Relaxed point defects in Ag3Ge5P6 (I-43m)

Each is one defect in a periodic cell, named by the atoms that it adds and removes. Nearby atoms may have rearranged, and its site needn't be the most stable one. Unless it was free, the lattice is the bulk crystal's, which may come from another functional.

One Ag vacancy (Ag17Ge30P36), relaxed in r2SCAN:
83
Lattice="0 -10.3591 0 0 0 10.3591 -15.5386 15.5386 -15.5386" pbc="T T T"
Ag -15.45 5.163 -13.547
Ge -13.367 13.352 -13.352
Ge -15.53 10.353 -12.952
P -14.194 6.505 -11.808
P -14.091 11.695 -11.695
Ag -10.38 2.031 -10.353
Ge -12.938 5.18 -10.359
Ge -15.53 7.766 -10.365
Ag -10.38 8.328 -10.365
Ag -12.393 10.359 -10.359
Ge -15.53 12.952 -10.353
P -9.033 3.741 -9.029
P -11.693 6.615 -9.012
P -14.091 9.024 -9.024
P -14.194 3.854 -8.91
Ag -10.38 10.365 -8.328
Ge -8.16 8.158 -8.158
Ge -12.524 2.244 -8.115
Ge -15.53 10.365 -7.766
Ge -10.372 5.161 -7.743
Ge -13.367 7.366 -7.366
Ag -15.45 5.196 -7.171
P -9.033 1.33 -6.618
P -11.693 9.012 -6.615
P -8.92 6.513 -6.513
P -14.194 11.808 -6.505
P -11.845 3.917 -6.442
Ge -7.772 0 -5.18
Ge -10.372 2.616 -5.198
Ag -7.208 5.18 -5.18
Ag -15.45 7.171 -5.196
Ge -10.372 7.743 -5.161
Ge -12.938 10.359 -5.18
Ag -15.45 13.547 -5.163
P -11.845 6.442 -3.917
P -14.194 8.91 -3.854
P -6.508 1.44 -3.846
P -8.92 3.846 -3.846
P -11.693 1.348 -3.744
P -9.033 9.029 -3.741
Ag -5.176 -5.181 -3.155
Ge -7.384 -2.973 -2.973
Ge -5.171 0.002 -2.587
Ge -10.372 5.198 -2.616
Ge -2.194 -2.193 -2.193
Ge -8.16 2.201 -2.201
Ge -12.524 8.115 -2.244
Ag -10.38 10.353 -2.031
P -3.844 -3.851 -1.439
P -6.508 3.846 -1.44
P -6.615 -1.327 -1.327
P -3.723 1.32 -1.32
P -11.693 3.744 -1.348
P -9.033 6.618 -1.33
Ge -2.576 -5.18 0
Ge -5.171 -2.587 0.002
Ag -8.35 0 0
Ag -1.957 0 0
Ge -5.171 2.587 -0.002
Ge -7.772 5.18 0
P -1.309 -3.738 1.322
P -3.723 -1.32 1.32
P -6.615 1.327 1.327
P -3.844 -6.508 1.439
P -6.508 -3.846 1.44
Ge -2.194 2.193 2.193
Ge -5.171 -0.002 2.587
Ge -2.957 -2.973 2.973
Ge -7.384 2.973 2.973
Ag -5.176 -5.178 3.155
P -1.309 -1.322 3.738
P -1.433 -6.514 3.846
P -6.508 -1.44 3.846
P -3.844 1.439 3.851
Ag -3.146 -5.18 5.18
Ag -5.176 -3.155 5.178
Ge -2.576 0 5.18
Ag -5.176 3.155 5.181
P -1.433 -3.846 6.514
P -3.844 -1.439 6.508
P -1.309 -9.037 6.621
Ge -2.957 -7.386 7.386
P -1.309 -6.621 9.037
